Relaxed crystal structures

Pd5Al2Si (Pbam), relaxed in r2SCAN:
{"group": "Pbam", "cell": {"a": 5.404, "b": 10.346, "c": 4.065}, "sites": [["Pd", "2a", 0, 0, 0], ["Pd", "4g", 0.1139, 0.2773, 0], ["Pd", "4h", 0.1766, 0.5995, 0.5], ["Al", "4h", 0.1379, 0.8519, 0.5], ["Si", "2c", 0, 0.5, 0]]}

Pd5Al2Si (Pbam), relaxed in LDA:
{"group": "Pbam", "cell": {"a": 5.341, "b": 10.223, "c": 4.003}, "sites": [["Pd", "2a", 0, 0, 0], ["Pd", "4g", 0.1089, 0.2749, 0], ["Pd", "4h", 0.1781, 0.5997, 0.5], ["Al", "4h", 0.1408, 0.8522, 0.5], ["Si", "2c", 0, 0.5, 0]]}

Pd5Al2Si (Pnma), no spin, relaxed in r2SCAN:
{"group": "Pnma", "cell": {"a": 10.32, "b": 8.106, "c": 5.444}, "sites": [["Pd", "4c", 0.0006, 0.25, 0.0095], ["Pd", "4c", 0.2267, 0.25, 0.3838], ["Pd", "4c", 0.2818, 0.25, 0.886], ["Pd", "8d", 0.0991, 0.0066, 0.6764], ["Al", "8d", 0.1486, 0.0004, 0.135], ["Si", "4c", 0.0006, 0.25, 0.4772]]}
